Relaxed structures from a DFT study of CHC(CF3)O adsorbed on Ir(211)

They can include metastable forms and reference structures, such as a clean host or a free molecule. Learned potentials proposed many of the starting structures, and made any amorphous part.

A slab (C3F3HIr72O), relaxed in rev-vdW-DF2 with the first 36 atoms held:
80
Lattice="10.5678 0 0 -2.1136 10.3543 0 0 0 27.5" pbc="T T F"
Ir 9.511 0.863 6
Ir 7.397 2.589 6
Ir 5.284 4.314 6
Ir 3.17 6.04 6
Ir 1.057 7.766 6
Ir -1.057 9.492 6
Ir 3.523 0 6.788
Ir 1.409 1.726 6.788
Ir -0.705 3.451 6.788
Ir 7.75 5.177 6.788
Ir 5.636 6.903 6.788
Ir 3.523 8.629 6.788
Ir 5.988 0.863 7.575
Ir 3.875 2.589 7.575
Ir 1.761 4.314 7.575
Ir -0.352 6.04 7.575
Ir 8.102 7.766 7.575
Ir 5.988 9.492 7.575
Ir 0 0 8.363
Ir 8.454 1.726 8.363
Ir 6.341 3.451 8.363
Ir 4.227 5.177 8.363
Ir 2.114 6.903 8.363
Ir 0 8.629 8.363
Ir 2.466 0.863 9.151
Ir 0.352 2.589 9.151
Ir 8.806 4.314 9.151
Ir 6.693 6.04 9.151
Ir 4.579 7.766 9.151
Ir 2.466 9.492 9.151
Ir 7.045 0 9.938
Ir 4.932 1.726 9.938
Ir 2.818 3.451 9.938
Ir 0.705 5.177 9.938
Ir -1.409 6.903 9.938
Ir 7.045 8.629 9.938
Ir 9.498 0.847 10.721
Ir 7.382 2.573 10.716
Ir 5.27 4.296 10.715
Ir 3.155 6.022 10.719
Ir 1.042 7.748 10.715
Ir -1.069 9.473 10.716
Ir 1.39 1.696 11.459
Ir 9.838 3.426 11.459
Ir 7.729 5.158 11.451
Ir 5.605 6.883 11.48
Ir 3.509 8.594 11.479
Ir 1.395 10.33 11.451
Ir 6.002 0.865 12.253
Ir 3.889 2.589 12.26
Ir 1.765 4.318 12.256
Ir -0.354 6.054 12.26
Ir 8.102 7.779 12.253
Ir 5.993 9.496 12.27
Ir 0.003 0.002 13.136
Ir 8.456 1.728 13.136
Ir 6.35 3.457 13.145
Ir 4.227 5.162 13.126
Ir 2.099 6.9 13.126
Ir 0.004 8.639 13.146
Ir 2.461 0.855 13.78
Ir 0.348 2.583 13.78
Ir 8.8 4.308 13.78
Ir 6.699 6.023 13.773
Ir 4.55 7.729 13.835
Ir 2.449 9.494 13.773
Ir 4.883 1.654 14.499
Ir 2.766 3.38 14.501
Ir 0.645 5.111 14.501
Ir 9.099 6.84 14.499
Ir 7.01 8.572 14.562
Ir 4.884 10.308 14.563
O 4.294 7.413 15.908
C 5.801 9.261 16.141
C 4.956 8.222 16.63
H 6.304 9.876 16.901
C 4.803 8.022 18.15
F 3.955 7.03 18.452
F 6.008 7.737 18.7
F 4.348 9.163 18.721

A slab (C3F3HIr72O), relaxed in rev-vdW-DF2 with the first 36 atoms held:
80
Lattice="10.5678 0 0 -2.1136 10.3543 0 0 0 27.5" pbc="T T F"
Ir 9.511 0.863 6
Ir 7.397 2.589 6
Ir 5.284 4.314 6
Ir 3.17 6.04 6
Ir 1.057 7.766 6
Ir -1.057 9.492 6
Ir 3.523 0 6.788
Ir 1.409 1.726 6.788
Ir -0.705 3.451 6.788
Ir 7.75 5.177 6.788
Ir 5.636 6.903 6.788
Ir 3.523 8.629 6.788
Ir 5.988 0.863 7.575
Ir 3.875 2.589 7.575
Ir 1.761 4.314 7.575
Ir -0.352 6.04 7.575
Ir 8.102 7.766 7.575
Ir 5.988 9.492 7.575
Ir 0 0 8.363
Ir 8.454 1.726 8.363
Ir 6.341 3.451 8.363
Ir 4.227 5.177 8.363
Ir 2.114 6.903 8.363
Ir 0 8.629 8.363
Ir 2.466 0.863 9.151
Ir 0.352 2.589 9.151
Ir 8.806 4.314 9.151
Ir 6.693 6.04 9.151
Ir 4.579 7.766 9.151
Ir 2.466 9.492 9.151
Ir 7.045 0 9.938
Ir 4.932 1.726 9.938
Ir 2.818 3.451 9.938
Ir 0.705 5.177 9.938
Ir -1.409 6.903 9.938
Ir 7.045 8.629 9.938
Ir 9.495 0.847 10.717
Ir 7.384 2.57 10.716
Ir 5.269 4.296 10.719
Ir 3.155 6.023 10.716
Ir 1.045 7.747 10.717
Ir -1.07 9.476 10.721
Ir 1.383 1.701 11.459
Ir 9.842 3.433 11.451
Ir 7.719 5.157 11.48
Ir 5.623 6.869 11.48
Ir 3.508 8.604 11.451
Ir 1.39 10.324 11.459
Ir 6.002 0.863 12.26
Ir 3.878 2.592 12.256
Ir 1.759 4.328 12.26
Ir -0.353 6.053 12.253
Ir 8.106 7.771 12.27
Ir 6.001 9.494 12.253
Ir 0.002 0.003 13.136
Ir 8.464 1.731 13.146
Ir 6.34 3.437 13.126
Ir 4.212 5.174 13.126
Ir 2.117 6.913 13.146
Ir 0.002 8.63 13.136
Ir 2.461 0.857 13.781
Ir 0.345 2.582 13.78
Ir 8.812 4.298 13.774
Ir 6.663 6.004 13.836
Ir 4.561 7.768 13.773
Ir 2.461 9.483 13.78
Ir 4.879 1.654 14.501
Ir 2.759 3.385 14.501
Ir 0.644 5.115 14.5
Ir 4.883 10.283 14.499
Ir 9.123 6.848 14.562
Ir 6.998 8.583 14.563
O 6.406 5.692 15.908
C 7.918 7.537 16.143
C 7.066 6.502 16.632
H 8.417 8.155 16.901
C 6.932 6.263 18.147
F 5.821 5.577 18.454
F 8.003 5.556 18.583
F 6.908 7.435 18.82

A slab (C3F3HIr72O), relaxed in rev-vdW-DF2 with the first 36 atoms held:
80
Lattice="10.5678 0 0 -2.1136 10.3543 0 0 0 27.5" pbc="T T F"
Ir 9.511 0.863 6
Ir 7.397 2.589 6
Ir 5.284 4.314 6
Ir 3.17 6.04 6
Ir 1.057 7.766 6
Ir -1.057 9.492 6
Ir 3.523 0 6.788
Ir 1.409 1.726 6.788
Ir -0.705 3.451 6.788
Ir 7.75 5.177 6.788
Ir 5.636 6.903 6.788
Ir 3.523 8.629 6.788
Ir 5.988 0.863 7.575
Ir 3.875 2.589 7.575
Ir 1.761 4.314 7.575
Ir -0.352 6.04 7.575
Ir 8.102 7.766 7.575
Ir 5.988 9.492 7.575
Ir 0 0 8.363
Ir 8.454 1.726 8.363
Ir 6.341 3.451 8.363
Ir 4.227 5.177 8.363
Ir 2.114 6.903 8.363
Ir 0 8.629 8.363
Ir 2.466 0.863 9.151
Ir 0.352 2.589 9.151
Ir 8.806 4.314 9.151
Ir 6.693 6.04 9.151
Ir 4.579 7.766 9.151
Ir 2.466 9.492 9.151
Ir 7.045 0 9.938
Ir 4.932 1.726 9.938
Ir 2.818 3.451 9.938
Ir 0.705 5.177 9.938
Ir -1.409 6.903 9.938
Ir 7.045 8.629 9.938
Ir 9.496 0.845 10.719
Ir 7.382 2.571 10.716
Ir 5.272 4.296 10.717
Ir 3.157 6.024 10.721
Ir 1.041 7.75 10.717
Ir -1.071 9.473 10.716
Ir 1.378 1.706 11.48
Ir 9.85 3.417 11.48
Ir 7.736 5.153 11.451
Ir 5.617 6.873 11.459
Ir 3.497 8.603 11.459
Ir 1.388 10.336 11.451
Ir 5.986 0.876 12.26
Ir 3.874 2.602 12.253
Ir 1.765 4.319 12.27
Ir -0.339 6.042 12.253
Ir 8.116 7.766 12.26
Ir 5.992 9.495 12.256
Ir 8.44 1.722 13.126
Ir 6.344 3.462 13.145
Ir 4.23 5.179 13.136
Ir 2.115 6.905 13.136
Ir 0.009 8.634 13.145
Ir 8.454 10.34 13.126
Ir 2.472 0.846 13.773
Ir 0.323 2.552 13.837
Ir 8.789 4.317 13.773
Ir 6.688 6.032 13.78
Ir 4.574 7.759 13.78
Ir 2.459 9.485 13.78
Ir 4.872 1.663 14.499
Ir 9.11 6.832 14.499
Ir 6.992 8.557 14.501
Ir 4.872 10.288 14.501
Ir 2.784 3.396 14.562
Ir 0.657 5.132 14.562
O 0.073 2.241 15.906
C 1.578 4.09 16.145
C 0.736 3.051 16.633
H 2.084 4.708 16.898
C 0.536 2.8 18.14
F 0.888 1.536 18.456
F 9.807 2.974 18.471
F 1.276 3.641 18.892

A slab (C3F3HIr72O), relaxed in rev-vdW-DF2 with the first 36 atoms held:
80
Lattice="10.5678 0 0 -2.1136 10.3543 0 0 0 27.5" pbc="T T F"
Ir 9.511 0.863 6
Ir 7.397 2.589 6
Ir 5.284 4.314 6
Ir 3.17 6.04 6
Ir 1.057 7.766 6
Ir -1.057 9.492 6
Ir 3.523 0 6.788
Ir 1.409 1.726 6.788
Ir -0.705 3.451 6.788
Ir 7.75 5.177 6.788
Ir 5.636 6.903 6.788
Ir 3.523 8.629 6.788
Ir 5.988 0.863 7.575
Ir 3.875 2.589 7.575
Ir 1.761 4.314 7.575
Ir -0.352 6.04 7.575
Ir 8.102 7.766 7.575
Ir 5.988 9.492 7.575
Ir 0 0 8.363
Ir 8.454 1.726 8.363
Ir 6.341 3.451 8.363
Ir 4.227 5.177 8.363
Ir 2.114 6.903 8.363
Ir 0 8.629 8.363
Ir 2.466 0.863 9.151
Ir 0.352 2.589 9.151
Ir 8.806 4.314 9.151
Ir 6.693 6.04 9.151
Ir 4.579 7.766 9.151
Ir 2.466 9.492 9.151
Ir 7.045 0 9.938
Ir 4.932 1.726 9.938
Ir 2.818 3.451 9.938
Ir 0.705 5.177 9.938
Ir -1.409 6.903 9.938
Ir 7.045 8.629 9.938
Ir 9.496 0.846 10.717
Ir 7.382 2.571 10.721
Ir 5.27 4.295 10.718
Ir 3.154 6.015 10.717
Ir 1.039 7.744 10.717
Ir -1.076 9.473 10.721
Ir 1.388 1.706 11.454
Ir 9.841 3.43 11.458
Ir 7.734 5.154 11.459
Ir 5.619 6.877 11.455
Ir 3.502 8.601 11.457
Ir 1.384 10.327 11.459
Ir 5.994 0.871 12.253
Ir 3.874 2.6 12.256
Ir 1.751 4.331 12.281
Ir -0.338 6.049 12.286
Ir 8.112 7.773 12.262
Ir 5.999 9.493 12.256
Ir 0.001 0.004 13.146
Ir 8.457 1.727 13.145
Ir 6.347 3.458 13.145
Ir 4.224 5.178 13.141
Ir 2.117 6.907 13.122
Ir -0.001 8.627 13.13
Ir 2.453 0.846 13.774
Ir 0.348 2.567 13.777
Ir 8.804 4.306 13.783
Ir 6.668 6.039 13.779
Ir 4.566 7.75 13.776
Ir 2.46 9.485 13.773
Ir 4.872 1.651 14.5
Ir 2.785 3.356 14.497
Ir 6.962 8.577 14.496
Ir 4.868 10.281 14.497
Ir 0.674 5.109 14.551
Ir 9.081 6.835 14.558
O 0.92 5.719 16.419
C -0.867 7.309 16.352
C 0.21 6.679 16.949
H -1.336 8.126 16.908
F 1.974 7.615 18.225
C 0.734 7.074 18.328
F -0.063 7.987 18.927
F 0.825 6.002 19.145
